Relaxed structures: Ge0.9375Sn0.0625/Si0.125Ge0.78125Sn0.09375 on Si0.25Ge0.75(001)

Each layer is strained to the substrate's lattice, and an alloy is one quasirandom cell.

Bulk Si0.125Ge0.78125Sn0.09375, strained in its (001) plane (25 Ge, 4 Si and 3 Sn atoms), relaxed in r2SCAN+rVV10:
32
Lattice="7.9139 0 0 0 7.9139 0 0 0 11.5779" pbc="T T T"
Ge 3.97 0.029 0.726
Ge 7.901 0.017 0.74
Ge 0.029 3.938 0.738
Ge 3.926 3.934 0.729
Ge 5.925 0.025 2.128
Ge 5.941 3.931 2.148
Ge 1.991 7.913 2.144
Si 1.971 3.958 2.164
Si 1.92 5.925 3.478
Ge 5.994 5.964 3.491
Ge 5.892 1.945 3.603
Ge 2.024 1.99 3.596
Ge 0.024 6.043 4.916
Ge 7.908 1.888 4.956
Sn 3.94 5.938 5.028
Si 3.969 1.954 5.052
Sn 7.84 3.973 6.422
Ge 0.011 0.007 6.492
Ge 4.044 3.832 6.491
Ge 3.947 0.101 6.562
Ge 1.968 0.028 7.989
Ge 5.944 0.019 7.971
Sn 2.051 3.936 8.065
Ge 5.871 3.934 8.052
Ge 5.911 5.947 9.427
Ge 5.908 1.962 9.478
Ge 1.991 6.042 9.505
Ge 2.001 1.876 9.558
Si 3.962 1.954 10.91
Ge 7.901 1.966 10.893
Ge 7.896 5.948 10.888
Ge 3.966 5.966 10.907

A superlattice of the two layers (83 Ge, 7 Si and 6 Sn atoms), relaxed in r2SCAN:
96
Lattice="7.9139 0 0 0 7.9139 0 0 0 34.7508" pbc="T T T"
Ge 3.946 0.106 0.743
Ge 3.963 3.848 0.75
Ge 0.002 3.966 0.691
Ge 0.016 7.904 0.683
Ge 5.949 0.011 2.14
Ge 1.97 3.938 2.127
Ge 1.969 0.018 2.166
Ge 5.95 3.945 2.158
Ge 1.962 2.003 3.582
Ge 5.953 1.974 3.598
Ge 1.986 5.909 3.555
Ge 5.928 5.938 3.584
Ge 0.014 1.995 5.013
Ge 3.943 1.996 5.012
Ge 0.016 5.914 5.006
Ge 3.939 5.915 5.02
Ge 0.078 0.012 6.387
Ge 3.871 0 6.411
Ge 7.912 3.938 6.474
Ge 3.959 3.952 6.498
Ge 1.959 0.021 7.909
Sn 5.945 0.015 7.931
Ge 1.962 3.941 7.925
Ge 5.952 3.931 7.938
Ge 1.899 5.942 9.314
Ge 1.977 1.979 9.404
Ge 6.027 5.841 9.407
Ge 5.929 2.06 9.496
Ge 0.017 1.995 10.883
Ge 3.934 2.001 10.903
Ge 0.027 5.92 10.872
Sn 3.94 5.925 10.883
Ge 7.912 0.002 12.312
Ge 0.028 3.958 12.332
Ge 3.963 0.086 12.401
Ge 3.933 3.881 12.429
Ge 1.961 0.016 13.787
Ge 5.957 0.02 13.805
Ge 1.955 3.944 13.82
Ge 5.96 3.942 13.781
Ge 1.957 1.978 15.235
Ge 5.958 1.995 15.249
Ge 1.969 5.938 15.219
Ge 5.946 5.924 15.22
Ge 3.952 5.919 16.643
Ge 0.013 1.987 16.675
Ge 3.945 2 16.653
Ge 0.006 5.929 16.679
Ge 3.943 7.912 18.04
Ge 0.014 0.019 18.084
Ge 0.034 3.938 18.126
Ge 3.925 3.965 18.131
Ge 5.918 0.022 19.448
Ge 5.945 3.937 19.535
Ge 1.998 7.908 19.514
Si 1.969 3.965 19.556
Si 1.917 5.93 20.868
Ge 5.996 5.982 20.86
Ge 5.887 1.931 20.963
Ge 2.029 1.987 20.974
Ge 7.904 1.884 22.33
Ge 0.019 6.053 22.303
Si 3.972 1.95 22.433
Sn 3.944 5.941 22.409
Sn 7.838 3.972 23.808
Ge 0.01 0.013 23.885
Ge 4.046 3.831 23.876
Ge 3.948 0.1 23.95
Ge 1.971 0.03 25.383
Ge 5.942 0.019 25.364
Ge 5.869 3.932 25.449
Sn 2.055 3.934 25.462
Ge 5.908 5.951 26.827
Ge 5.902 1.956 26.88
Ge 1.996 6.047 26.909
Ge 2.006 1.87 26.964
Si 3.965 1.939 28.33
Ge 7.898 1.96 28.293
Ge 3.97 5.978 28.326
Ge 7.894 5.951 28.289
Ge 7.89 0.017 29.731
Ge 0.028 3.936 29.709
Ge 3.925 3.932 29.705
Ge 3.979 0.028 29.767
Ge 5.941 3.929 31.118
Si 1.969 3.955 31.133
Ge 5.95 0.025 31.183
Ge 1.961 7.913 31.156
Si 1.896 5.901 32.465
Ge 6.015 5.92 32.511
Ge 2.002 2.011 32.589
Ge 5.911 1.991 32.629
Ge 0.007 1.988 34.022
Si 3.95 1.985 34.027
Ge 0.036 5.923 33.969
Sn 3.922 5.927 33.991
